Relaxed structures from a DFT study of these cases:
- an O vacancy near the interface of amorphous HfO2 on amorphous InGaZnO4
- an O vacancy with added S near the interface of amorphous HfO2 on amorphous InGaZnO4

They can include metastable forms and reference structures, such as a clean host or a free molecule. Learned potentials proposed many of the starting structures, and made any amorphous part.

A periodic cell (Ga20Hf40In20O159SZn20, charge +4), relaxed in r2SCAN:
260
Lattice="11 0 0 0 11 0 0 0 26.3517" pbc="T T T"
O 7.926 1.04 0.071
O 6.062 8.37 0.129
In 1.73 9.272 0.264
O 4.396 5.657 0.428
O 5.22 0.064 0.48
Ga 0.805 4.307 0.709
O 3.442 8.222 0.686
O 10.272 5.516 0.766
Zn 5.231 2.009 1.032
In 9.604 2.046 0.961
O 0.201 7.87 1.183
O 7.64 9.755 1.536
Zn 6.936 7.466 1.63
O 7.138 5.394 1.738
In 4.837 9.557 1.833
In 1.889 0.988 1.94
In 9.694 9.493 1.91
O 0.778 10.209 1.903
O 0.712 2.778 1.964
O 1.773 5.345 1.975
Zn 7.277 0.583 2.063
O 3.635 2.136 2.207
Ga 8.982 5.468 2.159
In 3.64 6.525 2.172
O 6.607 2.393 2.41
O 8.714 7.396 2.392
O 9.195 3.625 2.63
Ga 0.678 6.766 2.596
O 9.288 0.762 2.664
O 5.296 7.733 2.821
Zn 2.879 3.76 2.857
O 3.231 10.428 2.884
Zn 6.15 4.178 2.983
O 2.07 7.733 3.276
O 5.832 10.876 3.397
O 4.433 4.829 3.478
O 10.401 5.892 3.639
Ga 1.665 9.573 3.607
Zn 4.249 0.991 3.733
In 0.04 3.802 3.761
Zn 8.124 2.459 3.881
O 10.339 9.224 3.967
O 1.261 0.594 4.114
In 10.213 0.337 4.591
O 1.906 3.952 4.554
In 9.048 7.565 4.555
In 5.725 7.332 4.799
Ga 6.83 10.436 4.836
O 7.394 6.067 4.907
O 7.291 8.722 4.997
O 6.756 3.296 5.054
O 8.169 0.716 5.209
O 10.172 2.596 5.184
O 3.831 6.54 5.32
O 3.759 1.905 5.417
O 2.092 9.387 5.461
In 3.604 4.445 5.595
In 2.047 0.621 6.093
Zn 5.509 2.102 6.102
Ga 7.121 4.736 6.139
Ga 2.944 7.908 6.119
O 5.938 0.076 6.338
O 9.861 7.556 6.5
O 10.995 10.768 6.492
O 4.738 8.441 6.675
Zn 0.355 8.827 6.75
Ga 10.693 3.066 6.884
O 5.464 4.933 7.009
Ga 7.856 1.016 7.051
O 0.075 4.783 7.378
O 1.778 7.44 7.436
O 8.361 4.888 7.496
Ga 4.869 10.095 7.473
O 1.047 1.935 7.593
Ga 9.777 6.096 7.56
O 6.577 2.199 7.729
O 3.042 4.203 7.659
Zn 5.301 6.877 7.693
O 3.159 10.73 7.729
O 9.282 2.18 7.765
O 8.553 10.626 8.02
Zn 1.729 5.61 8.062
In 10.492 0.484 8.459
O 6.916 7.263 8.67
Zn 2.311 2.667 8.841
Ga 4.682 4.304 8.758
O 0.546 9.616 8.835
In 7.625 9.096 8.943
In 7.953 3.39 8.998
O 5.802 10.213 9.057
Ga 2.35 9.964 9.25
O 4.374 6.167 9.258
O 10.18 6.807 9.3
Zn 5.65 1.185 9.412
O 4.207 2.573 9.432
O 3.625 8.731 9.838
O 6.276 4.396 9.94
O 1.959 5.515 10.06
Ga 10.782 8.462 10.067
O 7.26 1.847 10.3
O 10.163 1.064 10.449
Ga 2.998 7.008 10.407
O 2.319 0.287 10.472
In 6.141 6.45 10.528
O 9.1 9.274 10.532
O 9.217 3.993 10.578
O 1.649 2.788 10.736
Ga 9.567 5.773 10.712
O 1.331 8.017 10.955
Ga 4.695 9.727 11.068
O 8.129 6.722 11.25
O 5.117 0.471 11.323
In 8.418 0.535 11.352
Ga 1.36 4.449 11.392
Zn 0.752 0.785 11.512
In 3.52 1.803 11.475
O 6.061 8.48 11.511
Zn 6.401 3.031 11.644
O 4.154 6.43 11.921
O 10.845 5.374 12.042
In 8.167 8.525 12.348
O 4.689 3.402 12.392
In 9.659 3.273 12.535
O 0.419 10.056 12.507
O 3.55 9.254 12.627
Ga 1.683 8.733 12.679
O 7.883 2.207 12.892
Ga 3.809 4.905 12.953
O 7.869 10.496 13.041
O 2.082 4.121 13.143
O 0.096 1.899 13.185
S 7.254 5.581 13.194
Zn 5.016 7.842 13.171
O 2.826 1.109 13.39
O 1.729 7.001 13.453
O 9.733 7.813 13.658
O 7.012 7.124 13.759
Hf 10.892 6.196 14.025
Zn 10.757 10.76 14.071
Zn 3.294 10.431 14.228
O 9.914 4.386 14.262
Hf 1.731 2.406 14.374
O 6.941 4.735 14.521
Hf 7.619 1.005 14.657
O 4.064 5.489 14.705
O 1.842 9.048 14.859
O 4.662 8.126 15.06
Zn 8.462 7.787 15.178
O 9.321 0.091 15.269
O 5.96 2.368 15.331
Hf 2.793 7.265 15.299
O 0.969 0.447 15.586
O 8.696 2.425 15.75
O 3.398 2.775 15.688
O 1.192 5.938 15.675
Hf 5.198 4.183 15.754
O 9.563 6.298 15.818
O 6.401 10.88 15.78
Hf 8.655 4.42 15.908
O 3.884 10.53 16.048
O 0.776 2.9 16.148
Hf 4.81 1.21 16.618
Hf 10.313 1.403 16.598
Hf 5.554 9.188 16.583
O 7.497 8.38 16.683
Hf 1.218 9.723 16.807
O 6.888 4.968 16.946
O 2.498 8.012 17.148
O 10.713 8.226 17.146
Hf 0.073 6.216 17.346
O 9.953 4.451 17.447
Hf 2.261 3.36 17.507
O 4.39 4.189 17.575
O 10.506 10.682 17.739
O 5.052 7.547 17.832
O 6.034 1.604 18.117
O 3.503 1.884 18.199
Hf 9.008 8.915 18.163
O 1.701 5.154 18.339
O 2.233 10.353 18.345
O 9.494 1.972 18.362
Hf 6.52 6.355 18.363
O 5.11 10.06 18.431
O 7.978 10.533 18.639
O 1.116 2.384 18.842
Hf 3.502 8.629 19.041
O 8.158 7.253 19.089
Hf 5.199 3.17 19.293
O 10.578 6.1 19.336
Hf 10.225 3.653 19.358
Hf 9.691 0.428 19.715
O 5.76 5.239 19.719
O 1.662 7.886 19.743
Hf 6.382 0.303 19.835
Hf 2.574 0.843 19.776
O 9.984 9.153 19.916
O 8.64 4.634 20.189
O 6.863 2.511 20.267
Hf 1.409 5.903 20.334
O 4.594 1.332 20.417
O 0.58 0.201 20.603
O 4.287 7.567 20.576
O 3.1 9.985 20.621
O 9.79 2.226 20.828
O 4.042 3.829 20.802
O 0.521 4.138 20.879
Hf 9.249 6.485 20.91
O 8.148 0.217 21.026
Hf 0.732 9.17 21.118
O 6.036 9.883 21.422
O 2.317 1.96 21.503
Hf 4.647 5.712 21.632
O 0.124 7.013 21.703
Hf 7.71 3.552 21.768
O 8.012 7.752 21.841
Hf 0.451 2.267 22.003
O 2.549 5.971 21.97
O 6.539 5.191 22.205
Hf 4.217 9.231 22.28
Hf 4.177 2.342 22.389
Hf 7.946 9.719 22.407
O 2.1 8.692 22.591
O 10.132 9.524 22.571
O 8.958 5.354 22.67
O 4.101 0.219 22.865
O 6.247 2.481 22.9
O 5.091 7.348 23.055
O 4.171 4.292 23.228
O 8.844 2.78 23.301
O 0.624 0.786 23.5
Hf 7.236 6.673 23.526
Hf 1.554 6.952 23.464
O 0.515 3.396 23.619
O 8.539 0.026 24.041
O 7.221 8.719 24.086
O 3.303 2.109 24.349
Hf 9.7 4.384 24.399
Hf 10.418 10.379 24.425
O 4.009 9.241 24.504
O 6.154 0.303 24.586
Hf 7.366 1.977 24.581
O 0.116 5.99 24.557
O 2.961 6.327 24.707
Hf 4.163 0.216 24.906
O 5.925 5.845 24.891
O 0.64 8.584 24.908
Hf 1.232 2.001 25.069
O 8.576 6.33 25.06
Hf 3.959 4.305 25.2
Hf 4.606 7.395 25.319
O 8.155 3.661 25.546
O 5.531 3.064 25.783
Hf 10.183 7.239 25.848
Hf 7.285 9.992 25.794
O 10.692 3.234 25.932
O 9.306 9.18 25.914
O 10.847 0.694 25.979
O 2.223 3.668 26.044
O 2.418 0.335 26.148
Zn 6.725 4.742 26.309

A periodic cell (Ga20Hf40In20O159SZn20, charge +2), relaxed in r2SCAN:
260
Lattice="11 0 0 0 11 0 0 0 26.3517" pbc="T T T"
O 7.92 1.048 0.062
O 6.06 8.366 0.123
In 1.73 9.273 0.258
O 4.39 5.661 0.424
O 5.216 0.06 0.461
Ga 0.805 4.307 0.714
O 3.441 8.224 0.675
O 10.268 5.515 0.756
Zn 5.234 2.007 1.035
In 9.594 2.055 0.967
O 0.2 7.872 1.168
O 7.631 9.765 1.528
Zn 6.933 7.467 1.634
O 7.137 5.393 1.744
In 4.833 9.559 1.825
In 1.884 0.988 1.943
In 9.688 9.504 1.899
O 0.772 10.214 1.885
O 0.712 2.778 1.966
O 1.772 5.343 1.972
Zn 7.279 0.594 2.058
O 3.636 2.125 2.203
Ga 8.982 5.465 2.153
In 3.645 6.52 2.185
O 6.629 2.406 2.382
O 8.723 7.401 2.362
O 9.201 3.622 2.631
Ga 0.674 6.766 2.579
O 9.29 0.757 2.659
O 5.296 7.74 2.813
Zn 2.901 3.751 2.87
O 3.221 10.422 2.874
Zn 6.168 4.174 3.022
O 2.061 7.742 3.239
O 5.823 10.888 3.364
O 4.438 4.83 3.461
O 10.398 5.886 3.618
Ga 1.648 9.569 3.605
Zn 4.23 0.975 3.748
In 0.048 3.803 3.774
Zn 8.144 2.454 3.904
O 10.345 9.221 3.94
O 1.256 0.58 4.113
O 1.921 3.956 4.547
In 9.046 7.565 4.537
In 10.211 0.325 4.6
In 5.716 7.343 4.805
Ga 6.834 10.443 4.797
O 7.382 6.071 4.861
O 7.294 8.728 4.922
O 6.742 3.31 5.016
O 8.174 0.705 5.208
O 10.182 2.58 5.178
O 3.793 6.57 5.233
O 3.748 1.883 5.418
O 2.087 9.373 5.448
In 3.579 4.497 5.631
In 2.036 0.594 6.107
Zn 5.5 2.114 6.101
Ga 7.102 4.753 6.112
Ga 2.946 7.903 6.128
O 5.921 0.087 6.268
O 9.914 7.507 6.435
O 10.972 10.728 6.49
O 4.746 8.435 6.646
Zn 0.374 8.794 6.77
Ga 10.697 3.022 6.905
O 5.433 4.967 6.949
Ga 7.841 0.945 7.076
O 0.118 4.743 7.353
O 8.402 4.843 7.404
O 1.784 7.399 7.421
Ga 4.878 10.112 7.424
Ga 9.812 6.056 7.505
O 1.058 1.894 7.592
O 9.283 2.117 7.744
O 6.593 2.185 7.703
O 3.028 4.221 7.684
Zn 5.332 6.91 7.729
O 3.157 10.688 7.701
O 8.505 10.56 8.068
Zn 1.721 5.614 8.187
In 10.46 0.398 8.471
O 7.004 7.242 8.569
Ga 4.655 4.354 8.774
O 0.631 9.574 8.813
Zn 2.331 2.586 8.858
In 7.97 3.391 8.954
O 5.78 10.312 8.979
O 10.332 6.72 9.226
In 7.532 9.096 9.167
O 4.376 6.217 9.277
Ga 2.417 9.972 9.289
Zn 5.667 1.243 9.44
O 4.216 2.606 9.43
O 6.295 4.455 9.812
O 3.655 8.751 9.936
Ga 10.853 8.392 10.011
O 2.034 5.536 10.179
O 2.345 0.363 10.41
O 10.139 1.001 10.424
O 7.235 1.99 10.366
O 9.383 3.919 10.408
In 6.221 6.479 10.492
O 9.234 9.167 10.51
Ga 9.666 5.699 10.624
Ga 3.047 7.06 10.583
O 1.666 2.753 10.744
O 1.304 8.013 11.077
O 6.394 8.608 11.095
Ga 4.84 9.709 11.134
O 8.231 6.617 11.183
O 5.199 0.486 11.311
In 8.357 0.61 11.36
Ga 1.378 4.383 11.424
Zn 0.763 0.838 11.471
In 3.58 1.787 11.5
Zn 6.455 3.325 11.692
O 10.837 5.241 12.041
O 4.305 6.456 11.972
O 4.637 3.434 12.365
In 8.373 8.44 12.353
In 9.514 3.336 12.518
O 0.496 10.212 12.581
O 4.026 9.219 12.737
S 7.395 5.15 12.937
Ga 1.045 8.515 12.905
O 7.888 2.077 12.985
Ga 3.768 4.933 12.959
O 8.321 10.499 13.061
O 0.003 1.924 13.172
O 2.043 4.091 13.199
O 10.252 7.742 13.33
O 2.818 1.079 13.378
Zn 5.253 7.859 13.352
O 1.845 6.838 13.462
Zn 10.35 10.893 13.847
O 7.077 8.026 13.888
Hf 10.994 6.008 14.028
Zn 3.256 10.327 14.1
O 9.975 4.27 14.341
Hf 1.658 2.295 14.383
O 6.999 4.613 14.508
Hf 7.599 1.013 14.732
O 4.057 5.431 14.728
O 1.772 8.953 14.802
O 5.899 2.294 15.333
Hf 2.793 7.21 15.31
Zn 8.138 7.548 15.284
O 4.641 7.978 15.254
O 9.277 0.084 15.405
O 0.951 0.471 15.593
O 3.347 2.71 15.703
Hf 5.243 4.159 15.717
O 1.212 5.861 15.741
O 9.562 6.358 15.686
O 8.633 2.425 15.843
O 6.35 10.833 15.804
Hf 8.644 4.421 15.871
O 3.794 10.485 16.008
O 0.737 2.913 16.177
Hf 4.716 1.171 16.607
Hf 10.307 1.397 16.623
Hf 5.505 9.181 16.612
Hf 1.199 9.751 16.756
O 6.868 5.055 16.911
O 7.384 8.248 16.923
O 2.409 8.011 17.157
O 10.657 8.256 17.151
Hf 0.067 6.268 17.348
Hf 2.247 3.38 17.479
O 4.388 4.181 17.537
O 9.906 4.553 17.456
O 10.514 10.707 17.792
O 4.965 7.579 17.951
O 5.982 1.619 18.104
O 3.463 1.899 18.206
Hf 8.987 8.926 18.204
Hf 6.519 6.441 18.343
O 2.197 10.366 18.338
O 9.485 2.013 18.382
O 1.681 5.168 18.364
O 5.045 10.114 18.437
O 7.961 10.561 18.643
O 1.099 2.419 18.859
Hf 3.441 8.654 19.036
O 8.164 7.26 19.178
Hf 5.18 3.206 19.261
Hf 10.233 3.687 19.34
O 10.577 6.13 19.349
Hf 9.667 0.463 19.724
O 5.74 5.287 19.69
Hf 6.349 0.338 19.813
Hf 2.538 0.868 19.768
O 1.627 7.903 19.763
O 9.96 9.182 19.951
O 6.842 2.538 20.248
O 8.644 4.646 20.198
Hf 1.401 5.914 20.34
O 4.569 1.354 20.416
O 0.549 0.24 20.624
O 4.237 7.623 20.627
O 3.034 10.01 20.638
O 9.762 2.267 20.839
O 4.032 3.855 20.786
O 0.5 4.164 20.898
Hf 9.243 6.492 20.92
O 8.119 0.248 21.034
Hf 0.725 9.201 21.13
O 6.019 9.893 21.415
O 2.3 1.988 21.505
Hf 4.645 5.733 21.608
O 0.116 7.028 21.725
Hf 7.714 3.553 21.755
O 8.016 7.765 21.869
Hf 0.431 2.288 22.001
O 2.544 5.979 21.976
O 6.536 5.204 22.184
Hf 4.202 9.231 22.264
Hf 4.167 2.357 22.37
Hf 7.927 9.737 22.403
O 2.083 8.706 22.609
O 10.122 9.545 22.581
O 8.941 5.355 22.687
O 4.085 0.232 22.855
O 6.241 2.492 22.891
O 5.094 7.352 23.06
O 4.17 4.304 23.215
O 8.835 2.787 23.312
O 0.61 0.801 23.501
Hf 7.223 6.678 23.525
Hf 1.54 6.96 23.458
O 0.502 3.408 23.626
O 8.525 0.036 24.04
O 7.205 8.734 24.086
O 3.295 2.125 24.339
Hf 9.687 4.394 24.409
Hf 10.404 10.391 24.428
O 4.007 9.247 24.496
O 6.143 0.318 24.573
Hf 7.351 1.992 24.58
O 0.102 6.002 24.558
O 2.953 6.333 24.704
Hf 4.153 0.226 24.888
O 5.912 5.836 24.887
O 0.625 8.596 24.909
Hf 1.224 2.009 25.067
O 8.559 6.344 25.068
Hf 3.955 4.313 25.187
Hf 4.598 7.398 25.315
O 8.142 3.673 25.554
O 5.522 3.063 25.776
Hf 10.17 7.248 25.847
Hf 7.268 10.003 25.789
O 10.685 3.238 25.937
O 9.294 9.192 25.912
O 10.839 0.705 25.982
O 2.217 3.676 26.037
O 2.412 0.342 26.135
Zn 6.703 4.746 26.323

A periodic cell (Ga20Hf40In20O159SZn20, charge +3, net moment 1 μB), relaxed in r2SCAN:
260
Lattice="11 0 0 0 11 0 0 0 26.3517" pbc="T T T"
O 7.927 1.04 0.064
O 6.068 8.364 0.118
In 1.734 9.263 0.265
O 4.394 5.655 0.421
O 5.215 0.057 0.472
Ga 0.801 4.303 0.707
O 10.261 5.505 0.747
O 3.449 8.217 0.68
Zn 5.234 2.004 1.038
In 9.603 2.044 0.967
O 0.21 7.858 1.17
O 7.634 9.759 1.528
Zn 6.939 7.471 1.635
O 7.139 5.396 1.742
In 4.835 9.559 1.839
In 1.883 0.982 1.946
In 9.692 9.496 1.908
O 0.773 10.204 1.886
O 0.704 2.772 1.953
O 1.772 5.341 1.963
Zn 7.282 0.584 2.072
O 3.632 2.128 2.199
Ga 8.984 5.467 2.155
In 3.647 6.52 2.179
O 6.62 2.397 2.396
O 8.726 7.404 2.373
O 9.195 3.618 2.623
Ga 0.683 6.763 2.591
O 9.296 0.74 2.651
O 5.302 7.736 2.815
Zn 2.886 3.754 2.858
O 3.22 10.421 2.88
Zn 6.162 4.178 3.01
O 2.072 7.734 3.262
O 5.826 10.879 3.39
O 4.432 4.834 3.458
O 10.398 5.888 3.623
Ga 1.644 9.568 3.611
Zn 4.235 0.981 3.739
In 0.04 3.798 3.76
Zn 8.128 2.467 3.894
O 10.363 9.219 3.957
O 1.252 0.592 4.105
O 1.907 3.957 4.544
In 10.208 0.335 4.596
In 9.054 7.566 4.55
In 5.726 7.341 4.803
Ga 6.824 10.445 4.836
O 7.4 6.072 4.886
O 6.741 3.315 5.035
O 7.301 8.732 4.973
O 8.161 0.733 5.196
O 10.165 2.596 5.18
O 3.82 6.549 5.302
O 3.748 1.9 5.409
O 2.084 9.386 5.461
In 3.603 4.455 5.596
In 2.04 0.625 6.096
Zn 5.494 2.116 6.103
Ga 7.118 4.749 6.131
Ga 2.945 7.912 6.126
O 5.936 0.086 6.335
O 9.869 7.562 6.49
O 10.992 10.776 6.493
O 4.739 8.45 6.67
Zn 0.357 8.835 6.762
Ga 10.689 3.072 6.884
Ga 7.851 1.029 7.047
O 5.463 4.945 7.006
O 0.077 4.794 7.358
O 8.36 4.896 7.487
O 1.786 7.45 7.452
Ga 4.867 10.105 7.474
O 1.041 1.943 7.6
Ga 9.775 6.104 7.555
O 6.571 2.215 7.722
O 3.041 4.206 7.662
Zn 5.318 6.887 7.689
O 3.156 10.74 7.731
O 9.276 2.192 7.766
O 8.554 10.636 8.007
Zn 1.725 5.614 8.06
In 10.485 0.495 8.47
O 6.929 7.273 8.669
Zn 2.307 2.675 8.845
Ga 4.679 4.314 8.758
O 0.548 9.626 8.841
In 7.949 3.407 8.996
In 7.626 9.116 8.957
O 5.793 10.229 9.063
O 4.376 6.181 9.252
O 10.186 6.803 9.296
Ga 2.354 9.969 9.251
Zn 5.646 1.199 9.411
O 4.202 2.583 9.444
O 3.631 8.738 9.844
O 6.27 4.408 9.947
O 1.972 5.505 10.059
Ga 10.786 8.458 10.064
O 7.25 1.87 10.303
Ga 3.003 7.01 10.397
O 2.331 0.277 10.494
O 10.147 1.08 10.469
In 6.146 6.466 10.521
O 9.11 9.279 10.543
O 9.223 3.998 10.579
Ga 9.568 5.779 10.712
O 1.644 2.779 10.751
O 1.342 8.01 10.951
Ga 4.702 9.737 11.066
O 5.129 0.478 11.342
In 8.382 0.523 11.343
O 8.129 6.722 11.264
Ga 1.356 4.448 11.389
Zn 0.746 0.776 11.505
In 3.525 1.803 11.482
O 6.063 8.487 11.521
Zn 6.397 3.049 11.649
O 4.153 6.435 11.926
O 10.853 5.39 12.04
O 4.688 3.404 12.416
In 8.176 8.531 12.351
In 9.665 3.246 12.52
O 0.435 10.056 12.519
O 3.554 9.259 12.638
Ga 1.694 8.73 12.665
O 7.877 2.207 12.904
Ga 3.807 4.913 12.952
O 7.864 10.495 13.068
O 0.1 1.883 13.213
O 2.076 4.131 13.151
S 7.257 5.582 13.197
Zn 5.018 7.849 13.17
O 2.835 1.118 13.409
O 1.733 7.009 13.464
O 9.74 7.81 13.668
O 7.014 7.121 13.768
Hf 10.896 6.191 14.017
Zn 10.767 10.773 14.073
Zn 3.287 10.432 14.233
O 9.918 4.376 14.251
Hf 1.735 2.422 14.368
O 6.941 4.733 14.529
Hf 7.626 0.994 14.655
O 4.062 5.489 14.712
O 1.849 9.047 14.881
O 4.666 8.123 15.068
Zn 8.463 7.783 15.176
O 9.329 0.084 15.28
O 5.964 2.365 15.334
Hf 2.796 7.264 15.304
O 0.972 0.437 15.611
O 3.404 2.776 15.696
O 1.195 5.934 15.678
O 8.705 2.418 15.754
Hf 5.199 4.18 15.75
O 9.563 6.289 15.817
O 6.407 10.88 15.795
Hf 8.657 4.411 15.892
O 3.893 10.528 16.054
O 0.782 2.899 16.15
Hf 4.814 1.211 16.615
Hf 10.319 1.397 16.601
Hf 5.556 9.187 16.584
O 7.5 8.374 16.687
Hf 1.215 9.713 16.814
O 6.892 4.959 16.95
O 2.502 8.004 17.161
O 10.711 8.216 17.151
Hf 0.067 6.205 17.339
O 9.949 4.442 17.446
Hf 2.265 3.357 17.507
O 4.395 4.188 17.577
O 5.056 7.543 17.836
O 10.5 10.674 17.75
O 6.034 1.599 18.121
O 3.506 1.882 18.202
Hf 9.007 8.912 18.163
O 1.7 5.147 18.341
O 2.236 10.349 18.348
O 9.495 1.966 18.366
Hf 6.524 6.349 18.359
O 5.112 10.05 18.443
O 7.975 10.527 18.643
O 1.117 2.377 18.841
Hf 3.505 8.625 19.041
O 8.159 7.248 19.091
Hf 5.201 3.168 19.292
O 10.577 6.095 19.334
Hf 10.224 3.648 19.355
Hf 9.689 0.424 19.717
O 5.761 5.238 19.72
O 1.661 7.885 19.746
Hf 6.379 0.297 19.835
Hf 2.575 0.84 19.775
O 9.98 9.146 19.921
O 8.639 4.629 20.187
O 6.864 2.511 20.266
Hf 1.408 5.901 20.331
O 4.595 1.329 20.419
O 0.579 0.196 20.602
O 4.284 7.56 20.577
O 3.1 9.982 20.624
O 9.788 2.224 20.831
O 4.042 3.826 20.8
O 0.521 4.135 20.876
Hf 9.248 6.48 20.908
O 8.145 0.216 21.028
Hf 0.731 9.167 21.119
O 6.035 9.877 21.422
O 2.317 1.957 21.502
Hf 4.646 5.709 21.631
O 0.122 7.009 21.702
Hf 7.712 3.549 21.77
O 8.012 7.747 21.84
Hf 0.451 2.267 22.004
O 2.547 5.966 21.967
O 6.539 5.187 22.202
Hf 4.216 9.228 22.282
Hf 4.177 2.339 22.389
Hf 7.947 9.716 22.407
O 2.099 8.688 22.59
O 10.131 9.521 22.569
O 8.958 5.346 22.665
O 4.1 0.215 22.863
O 6.245 2.479 22.896
O 5.092 7.344 23.051
O 4.17 4.289 23.226
O 8.842 2.777 23.306
O 0.622 0.784 23.495
Hf 7.233 6.67 23.525
Hf 1.552 6.948 23.463
O 0.514 3.395 23.616
O 8.537 0.02 24.036
O 7.219 8.717 24.08
O 3.302 2.106 24.344
Hf 9.695 4.385 24.405
Hf 10.416 10.376 24.426
O 4.01 9.237 24.5
O 6.151 0.304 24.581
Hf 7.36 1.979 24.586
O 0.113 5.989 24.552
O 2.961 6.324 24.701
Hf 4.16 0.213 24.906
O 5.925 5.839 24.887
O 0.639 8.582 24.903
O 8.576 6.331 25.05
Hf 1.229 1.995 25.068
Hf 3.957 4.303 25.199
Hf 4.607 7.391 25.322
O 8.144 3.669 25.543
O 5.527 3.057 25.779
Hf 10.182 7.239 25.846
Hf 7.281 9.993 25.793
O 10.686 3.227 25.924
O 9.303 9.178 25.908
O 10.842 0.692 25.971
O 2.217 3.666 26.034
O 2.413 0.332 26.136
Zn 6.712 4.741 26.321
